Relaxed surfaces of Ba2SeO5 (P21/c)

Miller indices refer to the conventional cell with roughly a = 9.9 Å, b = 7.8 Å, c = 7.5 Å, beta = 108.0°. A slab's termination, or an adsorbate's site, needn't be the most stable one. Unless it was free, the lattice is the bulk crystal's, which may come from another functional.

A (100) slab (16 Ba, 40 O and 8 Se atoms), relaxed in r2SCAN+rVV10:
64
Lattice="7.7062 0 0 0 7.8222 0 0 0 33.4553" pbc="T T F"
O 1.108 0.413 8.132
O 4.961 3.498 8.132
O 2.486 5.865 8.107
O 6.339 5.869 8.107
Ba 6.201 0.801 8.366
Ba 2.348 3.11 8.366
O 3.62 0.421 8.82
O 7.473 3.49 8.82
Se 6.109 4.44 8.851
Se 2.256 7.293 8.851
O 5.754 4.702 10.451
O 1.901 7.031 10.451
O 6.223 0.97 10.685
O 2.37 2.941 10.685
Ba 3.86 1.03 11.672
Ba 0.007 2.881 11.672
Ba 3.233 4.974 12.011
Ba 7.086 6.76 12.011
O 0.901 4.927 13.01
O 4.754 6.806 13.01
O 1.339 1.031 13.279
O 5.192 2.88 13.279
Se 0.996 0.651 14.844
Se 4.849 3.26 14.844
O 3.51 4.228 14.834
O 7.363 7.505 14.834
Ba 0.984 4.922 15.405
Ba 4.837 6.811 15.405
O 6.057 4.179 15.498
O 2.204 7.554 15.498
O 4.631 1.918 15.762
O 0.778 1.993 15.762
O 6.928 5.829 17.693
O 3.075 5.904 17.693
O 5.503 0.268 17.957
O 1.65 3.643 17.957
Ba 2.87 1.011 18.05
Ba 6.723 2.9 18.05
O 0.343 0.317 18.621
O 4.196 3.594 18.621
Se 2.857 4.562 18.611
Se 6.711 7.171 18.611
O 2.514 4.942 20.176
O 6.367 6.791 20.176
O 2.952 1.016 20.445
O 6.805 2.895 20.445
Ba 0.62 1.063 21.445
Ba 4.473 2.849 21.445
Ba 7.699 4.941 21.783
Ba 3.846 6.792 21.783
O 5.337 4.881 22.771
O 1.484 6.852 22.771
O 5.805 0.791 23.004
O 1.952 3.12 23.004
Se 5.45 0.529 24.604
Se 1.597 3.382 24.604
O 0.233 4.332 24.636
O 4.087 7.401 24.636
Ba 5.359 4.712 25.089
Ba 1.505 7.021 25.089
O 1.367 1.954 25.349
O 5.22 1.958 25.349
O 2.745 4.324 25.324
O 6.598 7.41 25.324

A (10-1) slab (16 Ba, 40 O and 8 Se atoms), relaxed in r2SCAN+rVV10:
64
Lattice="7.8222 0 0 0 10.7312 0 0 0 28.8857" pbc="T T F"
O 4.261 7.187 7.896
O 0.162 0.272 8.361
O 6.751 2.705 8.52
O 1.921 8.456 8.59
O 2.959 3.071 8.936
Ba 6.889 8.349 8.857
Ba 4.865 4.583 8.976
Se 3.309 7.76 9.115
Se 7.12 1.305 9.303
Ba 2.814 0.801 9.419
Ba 0.996 4.47 9.646
O 5.761 0.539 9.828
O 6.808 6.168 9.782
O 4.217 8.906 9.901
O 2.971 6.484 10.121
O 0.301 1.732 10.556
O 7.52 8.895 11.378
O 4.997 4.164 11.794
O 3.648 1.788 11.937
O 2.03 10.167 12.022
O 1.038 4.603 12.13
Ba 6.851 6.227 12.37
Ba 4.933 9.941 12.353
Se 0.682 9.432 12.595
Se 4.59 2.874 12.745
Ba 1.052 2.377 13.034
Ba 2.956 6.119 13.038
O 5.93 2.112 13.306
O 4.976 7.732 13.311
O 1.057 8.125 13.528
O 7.6 10.513 13.454
O 3.656 3.46 13.977
O 4.166 10.49 14.909
O 0.223 3.438 15.432
O 6.765 5.825 15.357
O 1.892 1.108 15.58
O 2.846 6.219 15.575
Ba 4.866 7.832 15.847
Ba 6.77 0.843 15.852
Se 3.232 0.345 16.14
Se 7.141 4.518 16.29
Ba 2.889 4.01 16.533
Ba 0.971 7.723 16.516
O 6.784 9.348 16.756
O 4.174 1.431 16.949
O 5.793 3.784 16.864
O 2.826 9.787 17.092
O 0.302 5.056 17.508
O 7.521 1.487 18.33
O 4.851 7.467 18.765
O 3.605 5.045 18.985
O 2.062 2.68 19.057
O 1.014 7.783 19.104
Ba 6.827 9.481 19.24
Ba 5.008 2.418 19.466
Se 0.702 1.914 19.582
Se 4.513 6.191 19.771
O 4.863 0.148 19.95
Ba 2.957 9.367 19.909
Ba 0.933 5.602 20.029
O 5.901 5.495 20.295
O 1.071 0.515 20.365
O 7.66 2.947 20.525
O 3.561 6.763 20.99

A (021) slab (32 Ba, 80 O and 16 Se atoms), relaxed in r2SCAN+rVV10:
128
Lattice="10.2687 0 0 -4.8374 16.5931 0 0 0 30.942" pbc="T T F"
O 2.901 15.587 8.621
O 5.549 13.068 9.039
O 8.63 1.556 9.219
O -1.815 10.24 9.326
O 5.218 3.632 9.378
O 2.946 12.217 9.532
O 4.183 7.628 9.736
Se 8.155 0.061 9.77
Ba 7.423 3.96 9.781
O -1.482 6.677 9.943
Ba 6.425 8.353 9.933
Se 4.527 12.235 9.986
Ba 2.485 9.355 10.116
Ba 3.55 5.268 10.202
O 4.982 10.643 10.152
Ba 4.338 1.478 10.323
Ba 0.896 14.131 10.314
O 4.6 16.116 10.698
O 6.838 0.243 10.76
O 1.112 6.892 10.799
Se -1.429 10.801 10.806
O -1.39 12.46 10.854
Ba -3.177 14.466 11
O -1.048 15.6 11.015
Se -0.408 6.356 11.139
Ba 0.334 2.113 11.231
O 2.565 2.921 11.324
O 0.073 10.298 11.275
O -0.39 4.713 11.358
O 6.229 5.717 11.429
O 4.661 12.869 11.526
O -2.541 10.229 11.905
O 7.965 2.754 12.311
O 2.837 9.877 12.536
O -0.858 7.005 12.595
O 5.999 8.035 12.684
O 1.563 14.051 12.671
Se 5.761 6.409 12.847
O 5.392 2.032 12.869
O -3.98 16.48 12.871
O 4.161 6.069 13.07
Ba 5.081 10.612 13.082
Ba 3.853 14.773 13.187
Se 6.957 2.018 13.385
Ba 1.122 11.558 13.507
O -3.663 13.449 13.567
Ba -0.082 15.77 13.611
O 7.4 0.465 13.715
Ba 1.798 7.798 13.677
Ba 3.098 3.623 13.888
O 0.485 2.248 13.998
O 6.667 5.874 14.106
Se 0.948 0.687 14.312
Ba -0.847 4.611 14.295
Ba -2.017 8.749 14.349
O -1.111 13.315 14.49
O 1.417 5.369 14.64
O 3.696 12.256 14.709
O 2.509 0.737 14.824
O 7.094 2.808 14.825
O 0.231 9.477 14.826
Se -2.683 12.914 14.769
O -2.868 11.283 14.926
O 5.373 16.565 15.386
O 5.489 9.246 15.556
O 3.462 14.529 16.016
O -1.662 6.41 16.117
O 2.922 8.481 16.118
O 0.363 16.334 16.116
Se 3.277 12.897 16.173
O -3.102 13.555 16.233
O 4.015 3.849 16.302
O 1.704 12.497 16.452
Ba 7.448 0.469 16.593
Ba 6.278 4.607 16.647
Se 4.484 8.531 16.63
O 9.033 3.344 16.836
O 4.946 6.97 16.944
Ba 2.333 5.595 17.054
O -1.968 8.754 17.227
Ba 3.633 1.42 17.265
Ba 0.675 10.041 17.331
O 4.257 12.362 17.375
Ba -0.528 14.254 17.435
Se -1.525 7.2 17.557
Ba 7.01 11.038 17.755
O 1.271 3.149 17.872
Ba 5.782 15.2 17.86
Se -0.329 2.81 18.095
O 0.039 7.186 18.073
O 4.574 9.331 18.071
O 9.701 1.183 18.258
O 6.29 2.213 18.347
O -0.969 11.76 18.271
O -2.243 15.935 18.406
O 7.735 6.464 18.631
O 3.135 15.582 19.037
O 6.202 12.943 19.416
O -0.798 3.501 19.513
O 5.822 4.505 19.584
O 2.866 6.297 19.618
Ba 5.097 7.105 19.711
O 0.521 15.513 19.667
Se 5.84 2.862 19.803
O 1.642 10.211 19.927
Ba 3.771 11.345 19.942
O 4.319 2.326 20.143
O 1.984 13.351 20.088
Se 2.023 15.01 20.136
O -1.407 8.975 20.182
O 6.263 9.695 20.244
Ba 1.094 7.74 20.619
Ba -0.302 11.68 20.628
Ba 1.882 3.95 20.74
O -4.388 15.168 20.79
Ba -1.892 16.456 20.826
Ba 9.275 0.865 21.009
O 6.913 2.541 20.999
Se -3.933 13.576 20.956
O 1.248 1.59 21.206
Ba 8.277 5.258 21.161
Se 7.545 9.158 21.172
O -2.352 13.594 21.41
O 0.213 5.587 21.564
O 2.409 15.572 21.616
O 7.07 7.662 21.723
O 5.314 12.744 21.903
O -2.307 10.224 22.321

A (110) slab (16 Ba, 40 O and 8 Se atoms), relaxed in r2SCAN+rVV10:
64
Lattice="7.7062 0 0 3.223 12.4999 0 0 0 29.9982" pbc="T T F"
O 2.783 5.348 8.048
O 8.213 11.973 8.98
Se 2.433 5.642 9.592
Ba 3.332 1.708 9.752
O 8.804 6.578 9.854
O 7.906 9.452 10.043
Se 8.097 11.056 10.317
O 2.221 4.209 10.418
O 3.679 6.45 10.376
Ba 6.296 7.188 10.468
O 1.269 1.219 10.776
Ba 7.314 3.016 11.197
O 6.812 11.651 11.2
O 9.42 11.224 11.319
O 4.869 2.241 11.658
O 6.32 5.342 11.945
Ba 2.238 8.319 11.971
Ba 4.266 11.783 12.074
O 4.926 8.926 12.36
Ba 3.956 4.554 12.597
O 7.436 8.371 12.953
Ba 4.867 0.442 13.315
O 2.367 6.468 13.461
O 7.399 1.322 13.612
Se 6.044 8.991 13.589
O 1.382 3.381 13.682
O 10.173 10.416 14.006
O 2.246 0.847 14.142
Ba 7.718 5.761 14.116
O 6.211 10.542 14.096
Se 1.024 1.936 14.381
O 5.618 8.014 14.846
O 5.311 4.486 15.153
Se 9.905 10.563 15.617
O 4.719 1.958 15.902
Ba 3.211 6.739 15.883
O 8.684 11.653 15.857
O 0.756 2.083 15.992
O 9.547 9.119 16.317
Se 4.885 3.509 16.41
O 3.53 11.178 16.387
O 8.563 6.032 16.538
Ba 6.062 12.058 16.683
O 3.494 4.129 17.046
Ba 6.974 7.946 17.401
O 6.003 3.574 17.638
Ba 6.663 0.717 17.924
Ba 8.691 4.18 18.027
O 4.609 7.158 18.054
O 6.06 10.259 18.34
O 1.51 1.276 18.679
O 4.117 0.848 18.798
Ba 3.615 9.484 18.802
O 9.661 11.28 19.222
Ba 4.634 5.312 19.53
O 7.25 6.05 19.622
O 8.708 8.291 19.58
Se 2.832 1.443 19.681
O 3.023 3.048 19.956
O 2.125 5.922 20.144
Ba 7.597 10.792 20.246
Se 8.496 6.858 20.406
O 2.717 0.527 21.018
O 8.146 7.152 21.95

A (210) slab (24 Ba, 60 O and 12 Se atoms), relaxed in r2SCAN+rVV10:
96
Lattice="7.7062 0 0 3.223 18.4339 0 0 0 32.9195" pbc="T T F"
O 2.68 2.967 8.12
Se 2.384 3.702 9.523
O 1.136 4.798 9.463
Ba 6.272 5.233 9.935
O 3.694 4.605 10.043
O 2.084 2.586 10.722
O 8.183 15.998 10.924
Ba 6.52 18.344 10.95
Ba 2.396 6.999 11.039
O 5.01 7.479 11.035
O 7.508 7.144 11.644
O 6.305 3.967 11.848
Ba 7.262 1.538 11.912
O 4.467 18.18 12.059
Se 6.135 7.944 12.153
O 6.347 9.547 12.225
O 2.581 9.384 12.275
Se 8.062 15.541 12.483
O 4.819 1.004 12.59
O 7.861 13.938 12.729
Ba 3.933 3.491 12.756
O 2.44 5.616 12.917
O 6.784 16.4 13.128
O 9.388 16.023 13.379
O 5.774 7.326 13.645
O 8.774 11.274 13.559
Ba 7.774 5.126 13.741
Se 2.306 10.203 13.654
Ba 6.212 11.791 13.818
Ba 4.25 16.768 13.932
O 1.37 2.72 14.095
O 3.616 11.131 14.088
O 7.389 0.764 14.734
Ba 8.075 18.255 14.741
O 2.035 9.136 14.893
Ba 9.894 13.513 14.962
Ba 3.296 6.673 15.134
O 4.882 14.191 15.116
Se 1.021 1.596 15.242
O 5.353 4.284 15.155
O 2.245 0.492 15.36
O 8.635 6.138 15.92
O 6.196 10.682 15.935
O 7.402 13.867 15.862
Ba 7.072 8.238 16.052
O 10.151 16.165 16.203
O 6.176 16.282 16.224
Se 6.006 14.646 16.25
O 4.753 2.152 16.696
O 0.779 2.269 16.717
Se 4.923 3.788 16.669
Ba 3.857 10.196 16.868
O 4.734 7.752 16.984
O 2.294 12.296 17
O 3.527 4.567 17.057
O 8.684 17.942 17.559
Se 9.908 16.838 17.677
O 6.047 4.243 17.804
Ba 7.634 11.761 17.785
O 5.576 14.15 17.764
Ba 1.036 4.921 17.958
O 8.894 9.298 18.027
Ba 2.855 0.179 18.178
O 3.54 17.669 18.185
O 7.313 7.303 18.831
O 9.56 15.714 18.825
Ba 6.679 1.666 18.987
Ba 4.718 6.643 19.102
Ba 3.155 13.308 19.178
Se 8.623 8.231 19.265
O 5.155 11.108 19.274
O 2.155 7.16 19.361
O 1.542 2.411 19.54
O 4.146 2.034 19.792
O 8.489 12.818 20.002
O 3.068 4.496 20.191
Ba 6.997 14.942 20.163
O 6.111 17.43 20.33
Se 2.867 2.892 20.437
O 8.348 9.05 20.644
O 4.582 8.886 20.694
Se 4.794 10.49 20.767
O 6.462 0.254 20.861
Ba 3.667 16.896 21.008
O 4.624 14.467 21.071
O 3.421 11.29 21.276
O 5.919 10.955 21.885
Ba 8.533 11.435 21.881
Ba 4.409 0.09 21.97
O 2.746 2.436 21.995
O 8.845 15.848 22.197
O 7.235 13.829 22.877
Ba 4.657 13.201 22.985
Se 8.546 14.732 23.396
O 9.793 13.636 23.456
O 8.249 15.467 24.799

A (210) slab (40 Ba, 100 O and 20 Se atoms), relaxed in r2SCAN+rVV10:
160
Lattice="7.7062 0 0 3.223 18.4339 0 0 0 41.194" pbc="T T F"
O 2.646 3.036 8.027
O 1.11 4.809 9.446
Se 2.357 3.71 9.459
Ba 6.252 5.237 9.939
O 3.669 4.596 10.008
O 2.062 2.553 10.622
O 8.205 15.985 10.934
Ba 6.515 18.303 10.946
Ba 2.378 6.985 11.028
O 4.993 7.476 11.069
O 7.498 7.141 11.647
O 6.282 3.958 11.843
Ba 7.25 1.529 11.908
O 4.468 18.177 12.067
Se 6.134 7.949 12.167
O 6.354 9.553 12.228
O 2.604 9.379 12.255
Se 8.078 15.529 12.492
O 4.811 0.97 12.579
Ba 3.876 3.447 12.681
O 7.894 13.923 12.734
O 2.399 5.593 12.902
O 6.786 16.374 13.128
O 9.394 16.02 13.398
Se 2.345 10.198 13.635
O 8.815 11.27 13.554
O 5.793 7.344 13.67
Ba 7.736 5.118 13.757
Ba 6.258 11.812 13.823
Ba 4.255 16.765 13.945
O 1.356 2.724 14.092
O 3.662 11.118 14.066
O 7.372 0.774 14.728
Ba 8.077 18.244 14.752
O 2.077 9.126 14.873
O 5.191 4.194 15.042
Ba 9.933 13.511 14.976
Ba 3.304 6.637 15.096
O 4.92 14.182 15.131
Se 1.01 1.595 15.237
O 2.229 0.484 15.336
O 8.635 6.159 15.926
O 7.452 13.883 15.862
Ba 7.155 8.297 16.04
O 6.262 10.727 15.957
O 10.175 16.206 16.224
O 6.199 16.285 16.221
Se 6.049 14.647 16.257
Se 4.869 3.722 16.588
O 4.667 2.096 16.679
O 0.778 2.266 16.712
Ba 3.909 10.179 16.814
O 4.82 7.731 16.89
O 2.326 12.267 16.99
O 3.528 4.545 17.094
O 6.083 4.186 17.605
O 8.711 17.956 17.628
Se 9.951 16.867 17.71
Ba 7.688 11.797 17.842
O 5.64 14.141 17.773
Ba 0.998 4.904 17.967
Ba 2.882 0.17 18.138
O 9.051 9.384 18.245
O 3.568 17.722 18.209
O 7.388 7.392 18.834
Ba 4.865 6.482 18.931
O 9.644 15.72 18.85
Ba 6.73 1.746 19.112
O 5.187 10.879 19.193
Ba 3.237 13.266 19.193
O 1.649 2.447 19.434
O 2.235 7.098 19.403
Se 8.724 8.215 19.355
O 4.203 2.089 19.966
O 8.595 12.822 20.07
Ba 7.081 14.927 20.176
O 6.172 17.359 20.181
O 6.905 4.437 20.337
O 3.049 4.527 20.389
Se 2.855 2.9 20.469
Se 4.851 10.377 20.725
O 4.658 8.75 20.805
O 8.508 8.84 20.857
O 4.757 14.352 21.013
Ba 3.848 16.784 21.018
O 6.818 0.455 21.124
O 3.503 11.188 21.228
Se 6.689 5.062 21.839
O 5.471 6.18 21.791
O 6.057 10.83 21.76
Ba 4.469 0.011 22.001
O 2.519 2.398 22.001
Ba 8.682 11.531 22.082
Ba 2.841 6.795 22.263
O 8.992 15.991 22.344
O 8.024 5.885 22.36
O 6.361 3.893 22.949
O 7.362 13.989 22.985
Ba 4.824 13.108 23.056
Ba 6.708 8.373 23.227
Ba 7.724 1.48 23.352
O 5.289 17.569 23.421
Se 8.684 14.844 23.484
O 1.623 9.092 23.589
O 9.924 13.755 23.566
O 4.178 8.732 24.1
O 5.38 1.01 24.204
O 2.886 5.546 24.304
Ba 3.797 3.099 24.38
O 6.928 11.011 24.481
O 3.039 11.181 24.515
Se 2.837 9.555 24.606
Se 4.88 17.064 24.937
O 4.73 15.426 24.973
O 8.461 15.505 24.97
O 1.444 2.55 25.237
Ba 8.257 4.98 25.154
O 6.778 7.119 25.268
O 3.477 17.828 25.332
O 5.477 12.793 25.858
Se 6.696 11.682 25.957
Ba 4.402 6.64 26.098
O 6.01 17.528 26.063
O 2.515 9.083 26.152
Ba 8.703 18.2 26.218
O 5.629 4.151 26.321
Ba 2.852 13.467 26.442
O 8.041 12.503 26.466
O 4.044 2.159 27.128
O 6.35 10.553 27.102
Ba 6.674 14.946 27.249
Ba 1.448 1.465 27.371
Ba 7.676 8.159 27.437
O 1.913 5.933 27.524
O 6.598 2.007 27.64
Se 5.361 3.079 27.559
O 9.242 15.691 27.796
O 4.143 15.337 28.066
O 5.307 7.684 28.292
Ba 3.83 9.83 28.513
O 10.741 17.788 28.46
O 2.895 12.307 28.615
Se 2.851 16.182 28.702
O 5.102 3.898 28.939
O 1.353 3.724 28.966
Se 1.572 5.328 29.027
O 6.461 13.534 29.127
Ba 8.162 11.748 29.286
O 9.13 9.319 29.351
O 7.914 6.136 29.547
O 2.713 5.801 30.125
Ba 5.329 6.292 30.166
Ba 4.414 13.408 30.248
O 10.43 15.726 30.26
O 5.644 10.724 30.572
O 4.037 8.681 31.186
Ba 1.454 8.041 31.255
O 6.596 8.468 31.748
Se 5.35 9.567 31.735
O 5.06 10.242 33.167

A (011) slab (16 Ba, 40 O and 8 Se atoms), relaxed in r2SCAN+rVV10:
64
Lattice="10.2687 0 0 -2.4187 10.7109 0 0 0 25.8233" pbc="T T F"
Ba 2.673 2.242 8.123
Ba 5.852 5.265 8.311
O 6.504 7.633 8.349
O 4.696 3.082 8.639
O 1.164 7.151 8.71
Ba -1.463 8.08 8.837
O 0.522 10.218 8.775
O 1.848 4.552 9.071
O 8.504 5.276 9.314
O 0.187 2.121 9.372
Ba 4.838 9.108 9.411
O 3.67 6.526 9.471
Se 2.063 6.1 9.565
O 7.871 1.284 9.75
O 7.427 10.219 9.784
Se 9.451 1.084 10.137
Se 0.833 10.343 10.391
O 2.427 10.108 10.743
O 2.917 1.204 10.791
Se 8.159 5.372 10.92
Ba 5.507 2.465 11.063
O 6.538 5.066 11.087
O 1.684 6.13 11.182
O -0.107 9.278 11.224
O 8.469 6.939 11.378
O 9.69 1.233 11.772
Ba 1.564 3.303 11.822
O 9.044 4.351 11.839
O 5.216 8.782 11.829
O 3.846 3.861 12.41
Ba 4.284 6.392 12.422
Ba 7.481 9.249 12.563
Ba 0.369 7.174 13.261
O 6.423 1.851 13.414
Ba 3.566 10.032 13.401
O 1.225 1.362 13.984
Ba 8.705 2.41 14.001
O 2.634 7.641 13.994
O 0.578 4.48 14.051
O -0.619 9.485 14.445
O 7.957 7.145 14.599
O 6.166 10.294 14.641
O 3.731 0.647 14.736
Ba 4.762 3.248 14.76
Se 2.11 0.341 14.904
O 7.352 4.509 15.032
O 5.423 6.315 15.08
Se 7.017 6.08 15.432
Se 0.817 4.628 15.686
O 0.423 6.205 16.039
O 2.398 4.428 16.073
Se 5.787 10.323 16.259
Ba 3.012 7.315 16.412
O 4.18 9.897 16.353
O 1.764 0.437 16.509
O -0.187 3.591 16.451
O 8.421 1.161 16.753
O 7.328 6.205 17.048
Ba -0.956 8.343 16.987
O 6.686 9.272 17.113
O 5.573 2.631 17.185
Ba 4.417 0.448 17.512
O 1.346 8.791 17.474
Ba 7.596 3.47 17.701

A (010) slab (16 Ba, 40 O and 8 Se atoms), relaxed in r2SCAN+rVV10:
64
Lattice="7.7062 0 0 3.223 9.7498 0 0 0 31.5716" pbc="T T F"
O 9.754 8.916 7.984
O 5.032 3.675 8.948
O 9.492 6.332 8.864
Ba 4.928 1.374 9.042
Ba 7.18 4.693 9.056
Se 9.758 7.907 9.257
O 2.31 1.132 9.742
O 7.434 1.917 9.698
O 3.462 7.953 10.145
O 8.567 8.433 10.3
Se 1.087 1.814 10.611
Ba 3.757 5.082 10.65
O 6.189 6.011 10.857
O 1.458 3.378 11.014
Ba 6 8.422 11.113
O 4.659 0.92 11.848
O 0.848 0.901 11.963
O 5.122 3.464 12.695
O 2.325 6.026 12.713
Ba 9.927 8.427 12.78
Ba 7.711 5.024 12.862
Se 4.857 1.903 13.147
O 7.404 7.863 13.576
O 4.84 8.45 13.662
O 6.101 1.324 14.066
O 3.53 1.876 14.134
Se 6.085 7.86 14.575
Ba 3.3 4.711 14.725
Ba 1 1.349 14.861
O 8.631 3.747 14.88
O 5.797 6.295 14.99
O 10.145 8.824 15.689
O 6.291 8.824 15.883
O 9.65 6.295 16.581
Ba 4.853 1.349 16.71
O 4.778 3.747 16.691
Ba 7.153 4.711 16.847
Se 9.938 7.86 16.996
O 7.384 1.876 17.437
O 2.248 1.324 17.506
O 8.693 8.45 17.91
O 3.551 7.863 17.996
Se 1.004 1.903 18.424
Ba 3.858 5.024 18.709
Ba 6.073 8.427 18.791
O 1.269 3.464 18.877
O 6.178 6.026 18.859
O 4.701 0.901 19.609
O 0.806 0.92 19.724
Ba 9.854 8.422 20.459
O 5.312 3.378 20.557
O 2.336 6.011 20.715
Ba 7.61 5.082 20.922
Se 4.94 1.814 20.961
O 4.713 8.433 21.271
O 7.315 7.953 21.427
O 6.163 1.132 21.83
O 3.581 1.917 21.873
Se 5.905 7.907 22.314
Ba 1.075 1.374 22.53
Ba 3.327 4.693 22.515
O 8.885 3.675 22.624
O 5.639 6.332 22.708
O 5.901 8.916 23.588

A (30-1) slab (32 Ba, 80 O and 16 Se atoms), relaxed in r2SCAN+rVV10:
128
Lattice="7.8222 0 0 0 22.1563 0 0 0 33.7836" pbc="T T F"
O 1.862 18.573 8.14
O 4.282 17.297 8.331
Ba 6.904 18.756 8.391
O 4.215 19.909 8.651
Se 3.324 18.53 8.877
O 1.82 0.094 9.675
O 7.273 20.908 9.843
Ba 4.575 0.078 10.014
O 7.279 1.312 10.346
O 6.795 17.752 10.422
O 3.079 18.273 10.503
Se 0.405 22.125 10.469
Ba 4.854 16.004 10.809
O 1.907 3.609 11.429
Ba 1.033 16.437 11.379
O 4.268 2.252 11.559
O 6.828 14.363 11.586
Ba 6.978 3.597 11.723
O 2.943 14.849 11.724
O 4.29 4.819 12.052
O 4.805 21.243 12.097
O 0.693 21.738 12.056
Se 3.338 3.477 12.195
Ba 6.714 19.488 12.372
Ba 2.774 19.911 12.952
O 0.17 12.399 13.067
Se 7.143 13.804 13.102
O 1.889 7.092 13.189
O 4.917 17.535 13.204
O 0.932 18.123 13.205
O 7.338 5.741 13.283
Ba 4.639 7.081 13.437
Ba 2.808 13.454 13.579
O 6.804 2.565 13.795
O 3.08 3.104 13.79
O 7.327 8.3 13.801
O 0.323 14.924 13.809
Se 0.448 6.954 13.936
Ba 4.89 0.8 14.019
O 5.755 13.607 13.96
Ba 1.033 1.247 14.641
O 2.035 10.678 14.845
Se 4.534 17.186 14.771
O 2.849 21.576 14.839
O 3.602 15.829 14.877
O 6.786 21.103 14.87
O 4.362 9.257 14.996
Ba 7.031 10.624 15.081
Ba 1.012 16.985 15.321
O 3.593 18.428 15.321
O 4.803 6.047 15.508
O 0.692 6.563 15.53
O 4.338 11.809 15.598
Ba 6.693 4.25 15.724
Se 3.422 10.438 15.677
O 5.884 16.989 15.684
Ba 2.741 4.728 16.354
Se 7.135 20.716 16.434
O 4.696 2.446 16.544
O 0.907 2.9 16.548
O 2.05 14.071 16.458
O 0.215 19.332 16.491
O 7.538 12.692 16.748
Ba 4.969 14.143 16.805
Ba 2.853 20.457 16.978
O 0.285 21.908 17.035
O 6.915 9.543 17.236
O 3.127 9.998 17.24
Se 0.688 13.884 17.349
O 7.607 15.268 17.292
O 5.772 20.529 17.326
Ba 5.081 7.716 17.43
Se 4.4 2.006 18.106
Ba 1.13 8.194 18.059
O 1.938 17.612 18.1
O 3.484 0.635 18.185
O 7.131 5.881 18.254
O 3.019 6.397 18.276
O 4.229 16.172 18.463
Ba 6.811 17.615 18.462
Ba 0.791 1.82 18.703
O 3.46 3.187 18.788
O 5.787 1.766 18.938
O 4.974 13.024 18.944
O 1.036 13.497 18.913
O 4.22 18.771 18.907
Se 3.288 17.414 19.013
Ba 6.789 11.197 19.142
Se 7.374 5.49 19.847
Ba 2.933 11.644 19.764
O 2.067 20.993 19.823
O 0.495 4.144 19.983
O 4.742 9.34 19.993
O 1.019 9.879 19.988
O 7.499 19.676 19.975
Ba 5.015 21.146 20.204
Ba 3.183 5.363 20.347
O 0.484 6.703 20.501
O 5.933 5.352 20.594
O 6.89 16.477 20.579
O 2.906 17.065 20.58
O 7.652 0.044 20.716
Se 0.68 20.796 20.681
Ba 5.049 14.689 20.831
Ba 1.108 15.112 21.412
Se 4.485 8.966 21.589
O 3.532 7.625 21.732
O 7.129 12.862 21.728
O 3.018 13.357 21.687
Ba 0.844 8.847 22.061
O 4.88 19.751 22.06
O 3.554 10.192 22.225
O 0.994 20.238 22.198
O 5.916 8.834 22.355
Ba 6.789 18.163 22.404
Ba 2.968 18.596 22.975
Se 7.417 12.475 23.315
O 4.743 16.327 23.281
O 0.543 11.132 23.438
O 1.027 16.848 23.362
Ba 3.248 12.366 23.77
O 0.549 13.692 23.941
O 6.002 12.35 24.108
Se 4.499 16.07 24.907
O 3.607 14.691 25.133
Ba 0.918 15.844 25.392
O 3.54 17.303 25.452
O 5.961 16.027 25.643

A (10-2) slab (24 Ba, 60 O and 12 Se atoms), relaxed in r2SCAN+rVV10:
96
Lattice="7.8222 0 0 0 19.5404 0 0 0 28.0799" pbc="T T F"
O 0.103 1.244 7.907
O 3.808 11.014 7.907
O 6.546 3.323 8.997
O 5.187 13.093 8.997
Ba 2.695 1.353 9.124
Se 6.976 1.731 9.138
Ba 1.216 11.123 9.124
Se 4.757 11.501 9.138
O 5.603 0.829 9.322
O 6.13 10.599 9.322
O 2.767 3.583 9.513
O 1.144 13.353 9.513
O 4.09 7.772 9.914
O 7.643 17.542 9.914
Ba 4.704 4.987 10.028
Ba 7.03 14.757 10.028
O 0.112 1.655 10.505
O 3.799 11.425 10.505
Ba 0.756 4.631 10.575
Ba 3.156 14.401 10.575
O 1.736 8.766 10.875
O 2.175 18.537 10.875
Se 3.095 7.902 11.215
Se 0.816 17.672 11.215
Ba 6.601 8.571 11.26
Ba 5.132 18.342 11.26
O 6.588 6.164 11.358
O 5.145 15.934 11.358
O 2.692 6.372 11.705
O 1.22 16.142 11.705
O 3.6 1.277 11.787
O 0.312 11.047 11.787
O 3.968 8.651 12.414
O 7.765 18.422 12.414
O 4.928 3.559 12.504
O 6.805 13.329 12.504
Se 4.526 2.014 12.934
O 0.913 3.881 12.947
Se 7.208 11.784 12.934
O 2.998 13.651 12.947
Ba 0.963 1.491 13.007
Ba 2.948 11.261 13.007
O 5.867 1.101 13.192
O 5.866 10.871 13.192
Ba 6.748 5.319 13.78
O 7.487 8.133 13.798
Ba 4.986 15.09 13.78
O 4.246 17.903 13.798
O 3.576 2.135 14.282
Ba 2.837 4.948 14.3
O 0.335 11.905 14.282
Ba 1.074 14.718 14.3
O 1.956 9.167 14.888
O 1.955 18.937 14.888
O 4.824 6.386 15.133
Se 0.614 8.253 15.146
Ba 4.874 8.777 15.073
O 6.909 16.156 15.133
Se 3.297 18.023 15.146
Ba 6.859 18.547 15.073
O 1.017 6.708 15.575
O 2.894 16.478 15.575
O 0.057 1.616 15.666
O 3.854 11.386 15.666
O 7.511 8.991 16.293
O 4.223 18.761 16.293
O 6.603 3.895 16.375
O 5.131 13.665 16.375
O 2.677 4.103 16.722
O 1.234 13.873 16.722
Ba 2.69 1.696 16.82
Ba 1.221 11.466 16.82
Se 7.006 2.365 16.864
Se 4.727 12.135 16.864
O 5.647 1.501 17.205
O 6.086 11.271 17.205
Ba 4.667 5.637 17.505
Ba 7.067 15.407 17.505
O 4.023 8.613 17.574
O 7.71 18.383 17.574
Ba 0.793 5.281 18.052
Ba 3.118 15.051 18.052
O 0.179 2.495 18.166
O 3.732 12.265 18.166
O 6.678 6.684 18.567
O 5.055 16.455 18.567
O 1.692 9.438 18.758
O 2.219 19.208 18.758
Se 3.065 8.537 18.942
Se 0.846 18.307 18.942
Ba 6.607 8.914 18.956
Ba 5.127 18.684 18.956
O 2.635 6.944 19.083
O 1.276 16.715 19.083
O 4.015 9.023 20.173
O 7.719 18.793 20.173
